Relaxed structures from a DFT study of a vacancy of O next to a vacancy of O in Si2N2O (Cmc21)

They can include metastable forms and reference structures, such as a clean host or a free molecule. Learned potentials proposed many of the starting structures, and made any amorphous part.

A periodic cell (N64O30Si64, charge +2), relaxed in HSE06:
158
Lattice="-4.4433 -8.2584 -9.7141 4.4433 8.2584 -9.7141 13.33 2.7528 0" pbc="T T T"
N 1.966 -0.671 -17.752
N 6.373 2.091 -17.764
N 11.366 2.086 -17.749
O 8.851 1.162 -17.118
O 13.376 3.887 -17.146
Si 1.64 0.847 -16.99
Si 10.442 0.847 -16.977
Si 7.26 0.852 -16.98
Si 11.788 3.584 -16.981
N 2.514 -2.077 -15.33
N 2.171 0.696 -15.343
N 6.716 0.698 -15.339
N 10.89 0.687 -15.322
N 2.586 3.438 -15.327
N 6.298 3.443 -15.323
N 11.37 3.438 -15.324
O 0.056 -1.038 -14.816
O 8.842 -1.014 -14.83
O 8.862 4.334 -14.824
Si 1.639 -0.774 -14.637
Si 7.257 -0.77 -14.637
Si 10.442 -0.8 -14.574
Si 11.787 1.947 -14.571
Si 3.135 1.957 -14.57
Si 5.749 1.959 -14.569
Si 7.288 4.656 -14.572
Si 10.433 4.669 -14.57
N 2.428 -3.457 -12.907
N 6.467 -3.46 -12.907
N 10.798 -0.676 -12.895
N 1.983 -0.641 -12.926
N 6.92 -0.64 -12.925
N 2.603 2.064 -12.901
N 6.283 2.07 -12.902
N 11.413 2.069 -12.895
N 6.944 4.815 -12.896
N 10.83 4.816 -12.9
N 15.256 7.551 -12.9
O -0.013 -4.349 -12.37
O 8.865 1.181 -12.397
O 13.357 3.912 -12.398
O 4.438 3.975 -12.371
O 8.892 6.651 -12.387
Si 1.534 -4.762 -12.13
Si -1.6 -4.672 -12.146
Si 2.308 -2.023 -12.102
Si 6.593 -2.025 -12.105
Si 10.448 0.848 -12.15
Si 1.601 0.9 -12.142
Si 7.29 0.907 -12.144
Si 2.883 3.596 -12.131
Si 5.995 3.604 -12.133
Si 11.773 3.591 -12.147
Si 7.323 6.327 -12.142
Si 10.461 6.326 -12.142
N -1.96 -4.817 -10.476
N 1.972 -4.836 -10.478
N 6.925 -4.849 -10.474
N 2.42 -2.073 -10.46
N 6.475 -2.075 -10.464
N 1.951 0.693 -10.47
N 6.93 0.696 -10.475
N 10.829 0.693 -10.48
N 2.488 3.435 -10.465
N 6.39 3.434 -10.469
N 11.392 3.444 -10.476
N 6.939 6.185 -10.469
N 10.832 6.188 -10.467
N 11.383 8.934 -10.469
N 15.276 8.93 -10.471
O 0.004 -6.633 -9.992
O 4.455 -3.806 -9.975
O -0.007 -1.135 -9.959
O 8.89 -1.123 -9.978
O 4.437 1.603 -9.949
O 8.887 4.349 -9.946
O 4.444 7.121 -9.939
O 13.325 7.107 -9.949
Si -1.568 -6.325 -9.728
Si 1.572 -6.346 -9.716
Si 2.874 -3.601 -9.701
Si 6.037 -3.605 -9.698
Si 1.539 -0.771 -9.666
Si 7.346 -0.767 -9.672
Si 10.468 -0.815 -9.719
Si 2.872 1.94 -9.698
Si 6.003 1.939 -9.704
Si 11.741 1.936 -9.718
Si 7.317 4.677 -9.714
Si 10.458 4.679 -9.718
Si 6.022 7.431 -9.71
Si 11.756 7.427 -9.708
Si 14.892 7.43 -9.703
Si 16.199 10.159 -9.696
N -1.921 -6.169 -8.056
N 2.507 -3.43 -8.042
N 6.434 -3.426 -8.047
N 1.966 -0.667 -8.026
N 6.935 -0.666 -8.029
N 10.818 -0.678 -8.045
N 2.486 2.088 -8.032
N 6.378 2.076 -8.034
N 11.374 2.071 -8.047
N 6.93 4.824 -8.041
N 10.843 4.825 -8.043
N 11.377 7.592 -8.033
N 15.258 7.598 -8.032
O -0.001 -4.32 -7.595
O 4.454 -1.62 -7.548
O 8.878 1.16 -7.527
O 4.427 3.914 -7.492
O 13.332 3.888 -7.523
O 8.892 6.646 -7.525
Si -1.56 -4.657 -7.303
Si 1.553 -4.658 -7.295
Si 2.885 -1.923 -7.273
Si 6.024 -1.926 -7.276
Si 1.576 0.843 -7.266
Si 7.31 0.845 -7.269
Si 10.449 0.829 -7.286
Si 2.849 3.6 -7.273
Si 6 3.586 -7.285
Si 11.759 3.575 -7.295
Si 7.321 6.331 -7.303
Si 10.463 6.332 -7.302
N 2.497 -2.08 -5.612
N 6.384 -2.079 -5.609
N 1.949 0.679 -5.602
N 6.942 0.669 -5.603
N 10.833 0.663 -5.619
N 2.443 3.436 -5.607
N 6.406 3.422 -5.615
N 11.373 3.418 -5.62
N 10.83 6.18 -5.615
O 8.904 -1.179 -5.127
O 0.004 -1.147 -5.101
O 4.433 1.637 -5.106
O 8.892 4.368 -4.974
Si 10.478 -0.859 -4.868
Si 1.577 -0.835 -4.855
Si 7.334 -0.85 -4.858
Si 2.857 1.934 -4.855
Si 6.01 1.907 -4.865
Si 11.76 1.898 -4.873
Si 7.306 4.67 -4.879
Si 10.479 4.668 -4.88
N 1.954 -0.688 -3.183
N 6.96 -0.703 -3.185
N 6.381 2.038 -3.188
N 11.38 2.032 -3.196
N 2.487 2.076 -3.182
O 8.884 1.154 -2.67
O 13.336 3.886 -2.652
Si 1.593 0.815 -2.425
Si 7.321 0.8 -2.427
Si 10.446 0.798 -2.429
Si 11.791 3.483 -2.415
N 1.956 0.681 -0.753

A periodic cell (N64O30Si64), relaxed in HSE06:
158
Lattice="-4.4433 -8.2584 -9.7141 4.4433 8.2584 -9.7141 13.33 2.7528 0" pbc="T T T"
N 1.977 -0.663 -17.755
N 6.285 2.086 -17.761
N 11.368 2.09 -17.75
O 8.83 1.175 -17.136
O 13.401 3.897 -17.145
Si 1.671 0.859 -16.976
Si 7.229 0.868 -16.974
Si 10.428 0.858 -16.98
Si 11.805 3.59 -16.983
N 2.498 -2.08 -15.329
N 2.173 0.69 -15.328
N 6.721 0.693 -15.328
N 10.882 0.693 -15.326
N 2.674 3.443 -15.324
N 6.211 3.443 -15.321
N 11.366 3.442 -15.326
O 0.053 -1.02 -14.827
O 8.844 -1.007 -14.844
O 8.835 4.325 -14.831
Si 1.643 -0.789 -14.577
Si 7.253 -0.787 -14.58
Si 10.436 -0.799 -14.576
Si 3.15 1.933 -14.551
Si 11.79 1.948 -14.571
Si 7.249 4.639 -14.59
Si 10.413 4.666 -14.576
Si 5.741 1.932 -14.549
N 2.489 -3.436 -12.9
N 6.397 -3.436 -12.9
N 1.983 -0.673 -12.898
N 6.921 -0.676 -12.899
N 10.804 -0.677 -12.899
N 2.59 2.063 -12.898
N 6.301 2.057 -12.895
N 11.403 2.069 -12.896
N 6.935 4.81 -12.903
N 10.825 4.815 -12.906
N 15.279 7.559 -12.906
O -0.01 -4.36 -12.41
O 4.448 -1.626 -12.362
O 8.866 1.175 -12.392
O 13.36 3.918 -12.393
O 4.446 3.955 -12.35
O 8.889 6.646 -12.383
Si -1.585 -4.674 -12.16
Si 1.562 -4.684 -12.158
Si 1.611 0.842 -12.157
Si 7.287 0.839 -12.155
Si 11.78 3.588 -12.152
Si 2.871 -1.935 -12.133
Si 6.024 -1.933 -12.135
Si 10.443 0.84 -12.145
Si 2.884 3.586 -12.13
Si 6.008 3.582 -12.13
Si 7.314 6.323 -12.149
Si 10.464 6.329 -12.15
N -1.941 -4.826 -10.485
N 1.935 -4.83 -10.485
N 6.901 -4.835 -10.474
N 2.478 -2.079 -10.466
N 6.413 -2.087 -10.468
N 1.966 0.686 -10.476
N 6.947 0.667 -10.472
N 10.832 0.683 -10.472
N 2.491 3.435 -10.462
N 6.412 3.423 -10.468
N 11.389 3.442 -10.48
N 6.927 6.184 -10.475
N 10.842 6.193 -10.475
N 11.392 8.943 -10.474
N 15.28 8.933 -10.474
O 0 -6.664 -10.038
O -0.001 -1.136 -9.953
O 4.456 1.616 -9.92
O 8.892 4.371 -9.944
O 4.436 7.129 -9.93
O 13.328 7.113 -9.94
O 4.409 -3.878 -9.837
O 8.918 -1.143 -9.836
Si -1.559 -6.337 -9.738
Si 1.559 -6.34 -9.737
Si 2.813 -3.586 -9.686
Si 6.005 -3.586 -9.693
Si 1.573 -0.817 -9.719
Si 7.324 -0.838 -9.697
Si 10.509 -0.83 -9.69
Si 2.878 1.929 -9.705
Si 6.037 1.916 -9.705
Si 11.754 1.934 -9.721
Si 7.316 4.68 -9.713
Si 10.468 4.686 -9.719
Si 6.015 7.435 -9.705
Si 11.756 7.439 -9.707
Si 14.899 7.433 -9.705
Si 16.187 10.183 -9.708
N -1.838 -6.173 -8.047
N 2.28 -3.434 -8.045
N 6.451 -3.428 -8.041
N 1.952 -0.667 -8.046
N 6.877 -0.678 -8.041
N 11.046 -0.68 -8.049
N 2.481 2.087 -8.039
N 6.437 2.075 -8.037
N 11.375 2.084 -8.048
N 6.925 4.831 -8.044
N 10.85 4.836 -8.048
N 11.365 7.603 -8.038
N 15.261 7.603 -8.031
O 8.928 1.013 -7.55
O 4.396 -1.743 -7.542
O 4.438 3.882 -7.507
O 13.329 3.901 -7.51
O 8.89 6.642 -7.523
Si -1.298 -4.678 -7.29
Si 1.296 -4.679 -7.288
Si 2.804 -1.959 -7.287
Si 5.99 -1.945 -7.283
Si 1.574 0.834 -7.282
Si 7.335 0.805 -7.285
Si 10.519 0.793 -7.29
Si 2.853 3.597 -7.278
Si 6.019 3.576 -7.283
Si 11.755 3.585 -7.285
Si 7.317 6.333 -7.287
Si 10.465 6.338 -7.288
N 2.46 -2.091 -5.613
N 6.366 -2.074 -5.607
N 1.959 0.676 -5.614
N 6.971 0.669 -5.608
N 10.859 0.659 -5.614
N 2.453 3.437 -5.61
N 6.403 3.425 -5.614
N 11.37 3.426 -5.616
N 10.839 6.18 -5.616
O 8.93 -1.201 -5.125
O -0.002 -1.133 -5.097
O 4.445 1.621 -5.107
O 8.888 4.358 -5.089
Si 7.35 -0.856 -4.866
Si 10.516 -0.873 -4.88
Si 1.572 -0.828 -4.855
Si 2.867 1.93 -4.861
Si 6.027 1.912 -4.864
Si 11.754 1.922 -4.857
Si 7.314 4.674 -4.856
Si 10.461 4.676 -4.856
N 1.952 -0.684 -3.185
N 6.96 -0.695 -3.193
N 2.483 2.071 -3.19
N 6.392 2.062 -3.19
N 11.377 2.064 -3.187
O 8.891 1.14 -2.675
O 13.322 3.886 -2.656
Si 1.568 0.823 -2.429
Si 7.32 0.819 -2.437
Si 10.461 0.812 -2.437
Si 11.746 3.572 -2.425
N 1.94 0.684 -0.754

A periodic cell (N64O30Si64, charge -1, net moment 1 μB), relaxed in HSE06:
158
Lattice="-4.4433 -8.2584 -9.7141 4.4433 8.2584 -9.7141 13.33 2.7528 0" pbc="T T T"
N 1.943 -0.68 -17.767
N 6.404 2.071 -17.758
N 11.382 2.072 -17.756
O 8.894 1.123 -17.214
O 13.33 3.894 -17.228
Si 1.573 0.818 -16.994
Si 7.313 0.817 -16.991
Si 10.474 0.824 -16.991
Si 11.757 3.577 -16.994
N 2.571 -2.088 -15.357
N 1.96 0.662 -15.327
N 6.91 0.665 -15.328
N 10.851 0.661 -15.319
N 2.477 3.427 -15.332
N 6.407 3.427 -15.331
N 11.396 3.407 -15.318
O 4.437 1.626 -14.814
O 8.893 4.381 -14.788
O 0.057 -1.161 -14.696
O 8.812 -1.13 -14.707
Si 10.407 -0.838 -14.551
Si 2.862 1.921 -14.575
Si 6.013 1.923 -14.575
Si 7.309 4.683 -14.571
Si 10.48 4.664 -14.566
Si 1.669 -0.871 -14.547
Si 7.2 -0.864 -14.547
Si 11.79 1.895 -14.55
N 2.672 -3.465 -12.867
N 6.211 -3.465 -12.87
N 2.192 -0.696 -12.909
N 6.685 -0.693 -12.906
N 10.847 -0.689 -12.893
N 2.488 2.076 -12.902
N 6.386 2.078 -12.903
N 11.325 2.059 -12.898
N 6.924 4.831 -12.902
N 10.886 4.819 -12.898
N 15.286 7.581 -12.898
O 0.043 -4.334 -12.392
O 8.823 1.01 -12.393
O 13.379 3.743 -12.414
O 4.44 3.898 -12.371
O 8.888 6.627 -12.398
Si 1.634 -4.642 -12.155
Si 3.217 -1.946 -12.157
Si 5.663 -1.947 -12.157
Si 1.647 0.767 -12.156
Si 7.304 6.343 -12.153
Si -1.532 -4.667 -12.145
Si 7.226 0.772 -12.15
Si 10.417 0.805 -12.139
Si 11.786 3.546 -12.148
Si 2.865 3.578 -12.142
Si 6.014 3.579 -12.143
Si 10.468 6.326 -12.149
N -1.945 -4.815 -10.474
N 1.945 -4.816 -10.465
N 6.942 -4.813 -10.467
N 2.573 -2.065 -10.478
N 6.306 -2.07 -10.478
N 1.967 0.672 -10.471
N 6.898 0.672 -10.467
N 10.812 0.688 -10.465
N 2.487 3.433 -10.471
N 6.399 3.434 -10.476
N 11.41 3.43 -10.474
N 6.938 6.196 -10.481
N 10.849 6.186 -10.48
N 11.374 8.94 -10.471
N 15.284 8.943 -10.469
O 0.017 -1.168 -9.957
O 8.857 -1.155 -9.955
O 8.897 4.362 -9.99
O 4.441 7.111 -9.958
O -0.006 -6.65 -9.946
O 4.439 -3.962 -9.907
O 4.439 1.635 -9.926
O 13.337 7.124 -9.94
Si -1.581 -6.328 -9.719
Si 1.571 -6.324 -9.718
Si 2.876 -3.574 -9.712
Si 6.004 -3.578 -9.711
Si 1.606 -0.853 -9.736
Si 7.264 -0.853 -9.736
Si 10.433 -0.83 -9.719
Si 2.859 1.928 -9.706
Si 6.017 1.936 -9.699
Si 11.773 1.918 -9.708
Si 7.323 4.682 -9.731
Si 10.472 4.673 -9.732
Si 6.012 7.438 -9.724
Si 11.759 7.435 -9.715
Si 14.913 7.436 -9.709
Si 16.2 10.196 -9.72
N 6.945 4.831 -8.068
N 10.83 4.826 -8.066
N -1.963 -6.188 -8.046
N 2.474 -3.424 -8.04
N 6.393 -3.436 -8.033
N 1.937 -0.668 -8.045
N 6.917 -0.684 -8.048
N 10.833 -0.683 -8.048
N 2.47 2.086 -8.038
N 6.412 2.086 -8.034
N 11.379 2.078 -8.038
N 11.385 7.575 -8.046
N 15.317 7.584 -8.044
O 8.886 6.663 -7.621
O -0.005 -4.376 -7.513
O 4.428 -1.617 -7.484
O 8.887 1.129 -7.524
O 4.48 3.875 -7.405
O 13.295 3.896 -7.405
Si -1.582 -4.683 -7.289
Si 1.574 -4.681 -7.287
Si 2.846 -1.917 -7.281
Si 6.009 -1.929 -7.28
Si 1.556 0.836 -7.27
Si 7.311 0.82 -7.289
Si 10.462 0.827 -7.286
Si 2.886 3.583 -7.262
Si 7.326 6.334 -7.311
Si 10.445 6.33 -7.31
Si 6.084 3.595 -7.234
Si 11.697 3.593 -7.236
N 2.444 -2.075 -5.61
N 6.408 -2.085 -5.611
N 2.011 0.678 -5.614
N 6.932 0.675 -5.616
N 10.842 0.677 -5.614
N 2.432 3.428 -5.61
N 6.614 3.459 -5.6
N 11.164 3.456 -5.602
N 10.752 6.169 -5.641
O 8.887 -1.142 -5.082
O -0.046 -1.01 -5.116
O 4.493 1.748 -5.11
Si 1.546 -0.804 -4.858
Si 7.311 -0.826 -4.857
Si 10.462 -0.824 -4.855
Si 2.9 1.944 -4.855
Si 6.091 1.987 -4.861
Si 11.687 1.987 -4.861
Si 7.666 4.737 -4.819
Si 10.107 4.732 -4.823
N 1.922 -0.67 -3.183
N 6.929 -0.678 -3.186
N 2.517 2.073 -3.179
N 6.415 2.082 -3.178
N 11.366 2.084 -3.176
O 8.888 1.126 -2.662
O 13.291 3.942 -2.69
Si 7.311 0.829 -2.427
Si 10.465 0.831 -2.426
Si 1.538 0.853 -2.439
Si 11.7 3.622 -2.443
N 1.929 0.694 -0.766

A periodic cell (N64O30Si64, charge +2), relaxed in DD-r2SCAN (31.1% exact exchange):
158
Lattice="-4.4162 -8.2106 -9.6588 4.4162 8.2106 -9.6588 13.2486 2.7369 0" pbc="T T T"
N 1.951 -0.668 -17.651
N 6.329 2.079 -17.664
N 11.303 2.073 -17.649
O 13.297 3.867 -17.052
O 8.797 1.159 -17.022
Si 1.632 0.844 -16.895
Si 7.217 0.849 -16.885
Si 10.379 0.845 -16.881
Si 11.719 3.565 -16.885
N 2.158 0.694 -15.256
N 6.676 0.697 -15.252
N 2.506 -2.063 -15.243
N 10.822 0.686 -15.235
N 2.577 3.421 -15.241
N 6.254 3.426 -15.236
N 11.307 3.421 -15.236
O 0.06 -1.03 -14.735
O 8.787 -1.004 -14.75
O 8.809 4.307 -14.745
Si 1.633 -0.769 -14.555
Si 7.212 -0.764 -14.555
Si 10.378 -0.794 -14.493
Si 3.119 1.946 -14.489
Si 5.713 1.948 -14.487
Si 11.719 1.936 -14.489
Si 7.246 4.629 -14.491
Si 10.37 4.642 -14.488
N 1.973 -0.638 -12.852
N 6.88 -0.637 -12.852
N 2.422 -3.437 -12.833
N 6.421 -3.44 -12.833
N 10.728 -0.673 -12.822
N 2.593 2.053 -12.828
N 6.242 2.059 -12.828
N 11.35 2.055 -12.821
N 6.908 4.786 -12.823
N 10.761 4.787 -12.827
N 15.159 7.507 -12.828
O -0.01 -4.32 -12.306
O 8.811 1.176 -12.333
O 13.278 3.89 -12.334
O 4.412 3.957 -12.303
O 8.84 6.616 -12.322
Si 1.526 -4.732 -12.064
Si -1.588 -4.643 -12.079
Si 10.383 0.845 -12.083
Si 1.593 0.896 -12.076
Si 7.246 0.904 -12.078
Si 2.867 3.579 -12.063
Si 5.959 3.586 -12.065
Si 11.704 3.572 -12.08
Si 7.281 6.292 -12.075
Si 10.398 6.291 -12.075
Si 2.304 -2.01 -12.034
Si 6.546 -2.012 -12.037
N -1.941 -4.786 -10.418
N 1.956 -4.805 -10.42
N 6.89 -4.818 -10.415
N 2.415 -2.058 -10.402
N 6.43 -2.06 -10.405
N 1.935 0.692 -10.411
N 6.894 0.695 -10.416
N 10.758 0.692 -10.421
N 2.479 3.419 -10.405
N 6.347 3.418 -10.409
N 11.33 3.427 -10.417
N 6.904 6.152 -10.409
N 10.762 6.155 -10.407
N 11.32 8.885 -10.41
N 15.179 8.882 -10.412
O 0.005 -6.594 -9.942
O 4.43 -3.79 -9.918
O -0.004 -1.131 -9.908
O 8.836 -1.118 -9.928
O 4.411 1.594 -9.898
O 8.835 4.322 -9.894
O 4.418 7.078 -9.888
O 13.244 7.065 -9.898
Si -1.556 -6.288 -9.676
Si 1.562 -6.309 -9.663
Si 10.403 -0.81 -9.666
Si 5.966 1.928 -9.651
Si 11.673 1.925 -9.665
Si 7.275 4.65 -9.66
Si 10.396 4.652 -9.665
Si 5.986 7.389 -9.656
Si 11.685 7.385 -9.655
Si 14.801 7.388 -9.65
Si 2.86 -3.58 -9.647
Si 6.001 -3.584 -9.644
Si 1.532 -0.767 -9.614
Si 7.302 -0.763 -9.62
Si 2.856 1.93 -9.645
Si 16.102 10.101 -9.643
N -1.903 -6.133 -8.012
N 2.497 -3.411 -7.996
N 6.393 -3.406 -8.002
N 1.951 -0.664 -7.981
N 6.899 -0.663 -7.984
N 10.746 -0.675 -8
N 2.477 2.075 -7.987
N 6.334 2.063 -7.988
N 11.311 2.057 -8.002
N 6.894 4.795 -7.995
N 10.773 4.796 -7.998
N 11.314 7.547 -7.988
N 15.159 7.553 -7.986
O -0.001 -4.291 -7.558
O 4.429 -1.609 -7.512
O 8.825 1.157 -7.489
O 4.4 3.896 -7.454
O 13.253 3.869 -7.487
O 8.839 6.61 -7.488
Si -1.549 -4.627 -7.264
Si 1.542 -4.628 -7.256
Si 11.69 3.555 -7.256
Si 7.279 6.295 -7.263
Si 10.4 6.296 -7.262
Si 2.87 -1.91 -7.234
Si 5.989 -1.914 -7.237
Si 1.567 0.84 -7.226
Si 7.267 0.842 -7.229
Si 10.385 0.826 -7.247
Si 2.832 3.581 -7.233
Si 5.963 3.567 -7.245
N 2.49 -2.065 -5.58
N 6.34 -2.065 -5.577
N 1.933 0.678 -5.57
N 6.905 0.667 -5.572
N 10.763 0.662 -5.588
N 2.432 3.418 -5.575
N 6.361 3.405 -5.583
N 11.312 3.4 -5.589
N 10.761 6.146 -5.584
O 8.851 -1.173 -5.104
O 0.005 -1.144 -5.077
O 4.406 1.627 -5.083
O 8.839 4.337 -4.957
Si 7.264 4.642 -4.854
Si 10.415 4.64 -4.855
Si 10.414 -0.854 -4.842
Si 1.568 -0.83 -4.829
Si 7.291 -0.845 -4.833
Si 2.841 1.923 -4.829
Si 5.973 1.896 -4.84
Si 11.69 1.887 -4.848
N 1.938 -0.685 -3.165
N 6.925 -0.7 -3.167
N 6.338 2.025 -3.171
N 11.317 2.02 -3.179
N 2.479 2.064 -3.164
O 8.83 1.151 -2.66
O 13.255 3.868 -2.643
Si 1.582 0.812 -2.413
Si 7.278 0.797 -2.416
Si 10.382 0.795 -2.418
Si 11.72 3.465 -2.405
N 1.939 0.68 -0.75

A periodic cell (N64O30Si64), relaxed in DD-r2SCAN (31.1% exact exchange):
158
Lattice="-4.4162 -8.2106 -9.6588 4.4162 8.2106 -9.6588 13.2486 2.7369 0" pbc="T T T"
N 1.96 -0.658 -17.653
N 6.24 2.074 -17.661
N 11.302 2.078 -17.649
O 13.319 3.877 -17.05
O 8.775 1.172 -17.041
Si 1.66 0.857 -16.881
Si 7.184 0.866 -16.879
Si 10.362 0.856 -16.885
Si 11.733 3.572 -16.887
N 2.487 -2.064 -15.242
N 2.157 0.689 -15.241
N 6.681 0.692 -15.241
N 10.811 0.693 -15.239
N 2.66 3.425 -15.237
N 6.168 3.425 -15.234
N 11.299 3.426 -15.238
O 8.788 -0.998 -14.765
O 8.779 4.3 -14.751
O 0.052 -1.012 -14.748
Si 1.632 -0.783 -14.495
Si 7.208 -0.781 -14.499
Si 10.37 -0.793 -14.495
Si 3.13 1.923 -14.468
Si 5.704 1.921 -14.466
Si 11.719 1.938 -14.489
Si 7.204 4.613 -14.508
Si 10.347 4.64 -14.495
N 2.477 -3.416 -12.827
N 6.351 -3.417 -12.827
N 1.964 -0.669 -12.824
N 6.883 -0.672 -12.826
N 10.732 -0.673 -12.826
N 6.257 2.046 -12.82
N 2.577 2.052 -12.823
N 11.338 2.057 -12.822
N 6.896 4.782 -12.83
N 10.752 4.787 -12.832
N 15.18 7.515 -12.833
O -0.012 -4.332 -12.344
O 4.419 -1.612 -12.297
O 8.81 1.172 -12.326
O 4.418 3.936 -12.282
O 13.276 3.899 -12.327
O 8.833 6.612 -12.317
Si 1.551 -4.654 -12.091
Si -1.576 -4.644 -12.093
Si 2.854 -1.921 -12.066
Si 5.986 -1.919 -12.068
Si 1.599 0.84 -12.089
Si 7.243 0.837 -12.087
Si 10.377 0.838 -12.077
Si 2.865 3.569 -12.062
Si 5.969 3.565 -12.062
Si 11.708 3.57 -12.084
Si 7.269 6.289 -12.082
Si 10.398 6.295 -12.082
N -1.925 -4.795 -10.427
N 1.916 -4.798 -10.427
N 6.862 -4.804 -10.415
N 2.467 -2.063 -10.407
N 6.368 -2.071 -10.409
N 1.947 0.686 -10.416
N 6.909 0.667 -10.412
N 10.76 0.683 -10.413
N 2.479 3.419 -10.402
N 6.367 3.407 -10.407
N 11.323 3.426 -10.42
N 6.888 6.152 -10.415
N 10.77 6.161 -10.415
N 11.326 8.895 -10.414
N 15.18 8.884 -10.415
O -0.001 -6.626 -9.987
O -0.003 -1.13 -9.9
O 4.428 1.607 -9.868
O 8.837 4.345 -9.892
O 4.408 7.088 -9.878
O 13.245 7.072 -9.888
O 4.38 -3.856 -9.784
O 8.862 -1.137 -9.783
Si -1.55 -6.299 -9.685
Si 1.548 -6.302 -9.684
Si 1.561 -0.811 -9.665
Si 2.859 1.919 -9.651
Si 5.998 1.906 -9.651
Si 11.682 1.924 -9.667
Si 7.271 4.655 -9.659
Si 10.402 4.66 -9.665
Si 5.976 7.394 -9.652
Si 11.684 7.397 -9.653
Si 14.806 7.392 -9.651
Si 16.087 10.125 -9.654
Si 2.794 -3.564 -9.632
Si 5.967 -3.564 -9.639
Si 7.278 -0.832 -9.643
Si 10.443 -0.824 -9.636
N -1.823 -6.136 -8.003
N 2.267 -3.414 -8
N 6.407 -3.408 -7.995
N 1.934 -0.663 -8
N 6.836 -0.674 -7.996
N 10.974 -0.675 -8.004
N 2.469 2.075 -7.993
N 6.393 2.063 -7.991
N 11.308 2.072 -8.002
N 6.886 4.803 -7.998
N 10.778 4.808 -8.002
N 11.3 7.559 -7.992
N 15.161 7.559 -7.985
O 4.367 -1.732 -7.504
O 8.872 1.009 -7.513
O 4.409 3.863 -7.469
O 13.246 3.882 -7.471
O 8.835 6.608 -7.484
Si -1.291 -4.648 -7.25
Si 10.453 0.791 -7.25
Si 1.286 -4.649 -7.248
Si 2.786 -1.946 -7.247
Si 5.951 -1.931 -7.243
Si 1.562 0.832 -7.242
Si 7.29 0.803 -7.245
Si 2.835 3.578 -7.238
Si 5.98 3.559 -7.243
Si 11.683 3.566 -7.245
Si 7.272 6.299 -7.247
Si 10.399 6.304 -7.248
N 2.448 -2.076 -5.581
N 6.321 -2.059 -5.575
N 1.941 0.675 -5.582
N 6.931 0.668 -5.576
N 10.786 0.659 -5.582
N 2.44 3.42 -5.578
N 6.357 3.409 -5.582
N 11.304 3.41 -5.584
N 10.768 6.148 -5.584
O 8.873 -1.195 -5.101
O -0.004 -1.128 -5.073
O 4.416 1.612 -5.083
O 8.832 4.333 -5.065
Si 10.449 -0.868 -4.853
Si 7.304 -0.851 -4.84
Si 1.56 -0.822 -4.829
Si 2.849 1.919 -4.835
Si 5.988 1.902 -4.838
Si 11.681 1.911 -4.831
Si 7.269 4.648 -4.83
Si 10.395 4.65 -4.83
N 1.933 -0.681 -3.167
N 6.921 -0.692 -3.175
N 6.347 2.05 -3.172
N 2.471 2.059 -3.172
N 11.311 2.052 -3.169
O 8.835 1.137 -2.665
O 13.239 3.867 -2.646
Si 1.556 0.821 -2.417
Si 7.275 0.817 -2.425
Si 10.395 0.81 -2.425
Si 11.674 3.553 -2.413
N 1.922 0.684 -0.75
